Relaxed structures from a DFT study of the aqueous half-reaction [VOCl2(H2O)3] + H⁺ + e⁻ ⇌ [VCl2(OH)(H2O)3]

They can include metastable forms and fragments. Learned potentials proposed many of the starting structures.

A dissolved species (2 Cl, 7 H, 4 O and 1 V atoms, triplet), relaxed in B3LYP-D4 in a continuum of water:
14
pbc="F F F"
V 0.166 -0.029 -0.379
Cl 0 -2.351 0.099
Cl -0.005 2.335 -0.196
O -0.719 0.104 1.652
O 0.934 -0.13 -2.045
O 2.11 0.027 0.483
O -1.784 -0.078 -1.221
H -0.517 0.92 2.137
H 0.308 -0.175 -2.787
H -2.325 0.718 -1.081
H 2.342 -0.715 1.065
H -2.344 -0.828 -0.958
H 2.336 0.832 0.979
H -0.503 -0.629 2.252

A dissolved species (2 Cl, 5 H, 3 O and 1 V atoms, triplet), relaxed in B3LYP-D4 in a continuum of water:
11
pbc="F F F"
V 0.159 -0.098 0.034
Cl 1.491 -0.263 -1.831
Cl 0.92 0.033 2.197
O -1.639 -0.008 -0.221
O 0.09 -2.208 0.165
O 0.265 2.026 -0.108
H -2.001 0.887 -0.333
H -0.462 -2.582 0.872
H -0.165 -2.682 -0.645
H 0.811 2.39 -0.825
H 0.531 2.504 0.696

A dissolved species (2 Cl, 7 H, 4 O and 1 V atoms, triplet), relaxed in B3LYP-D4 in a continuum of water:
14
pbc="F F F"
V 0.053 -0.009 -0.426
Cl -0.269 -2.329 -0.015
Cl 0.167 2.345 -0.123
O -0.796 0.119 1.621
O 0.666 -0.109 -2.155
O 2.026 -0.169 0.342
O -1.931 0.156 -1.176
H -0.503 0.88 2.148
H 1.628 -0.208 -2.247
H -2.427 0.944 -0.896
H 2.215 -0.951 0.887
H -2.512 -0.6 -0.989
H 2.347 0.595 0.852
H -0.662 -0.665 2.178

A dissolved species (2 Cl, 7 H, 4 O and 1 V atoms, triplet), relaxed in B3LYP-D4 in a continuum of water:
14
pbc="F F F"
V 0.078 0.22 0.487
Cl 2.061 1.484 -0.139
Cl -0.023 1.028 2.692
O -1.221 -1.102 0.547
O -1.263 1.749 -0.082
O 0.137 -0.204 -1.634
O 1.436 -1.339 1.002
H 2.357 -1.187 0.734
H -1.961 1.973 0.555
H 0.987 0.017 -2.051
H -2.023 -0.919 0.031
H 1.198 -2.22 0.668
H -1.708 1.624 -0.936
H -0.055 -1.126 -1.874

A dissolved species with 12 outer waters (2 Cl, 31 H, 16 O and 1 V atoms, triplet), relaxed in B3LYP-D4 in a continuum of water:
50
pbc="F F F"
V 0.655 -0.492 -2.187
Cl 0.265 -2.921 -2.214
Cl 0.965 1.954 -2.101
O -0.238 -0.414 -0.216
O 1.472 -0.572 -3.848
O 2.391 -0.718 -1.117
O -1.242 -0.22 -2.866
H -0.017 0.397 0.323
H 1.52 -1.472 -4.21
H -1.681 0.666 -2.705
H 2.571 -1.56 -0.626
H -1.919 -0.927 -2.676
H 2.609 0.004 -0.458
H -0.044 -1.2 0.349
O 0.206 -2.863 0.92
H 0.012 -3.231 0.033
H -0.397 -3.306 1.537
O -2.69 -0.221 2.912
H -2.821 -0.498 1.972
H -1.917 -0.721 3.216
O -2.981 -0.643 0.186
H -3.362 0.25 0.025
H -2.023 -0.523 -0.006
O -2.997 -2.124 -2.153
H -2.318 -2.803 -1.994
H -3.141 -1.702 -1.273
O -2.098 2.336 2.216
H -2.241 2.983 2.923
H -2.299 1.444 2.605
O -3.616 2.063 -0.051
H -3.141 2.306 0.782
H -4.491 2.476 0.006
O 3.954 -0.946 2.417
H 3.616 -1.682 1.853
H 3.537 -1.077 3.281
O 2.967 1.029 0.819
H 3.3 0.392 1.5
H 2.087 1.334 1.124
O 2.909 -2.753 0.614
H 3.319 -3.6 0.384
H 1.977 -2.957 0.862
O -2.214 2.208 -2.409
H -1.318 2.537 -2.207
H -2.699 2.22 -1.548
O 0.313 1.887 1.029
H -0.519 2.159 1.49
H 0.339 2.37 0.183
O 4.607 3.121 0.065
H 4.804 3.628 0.866
H 4.029 2.383 0.374
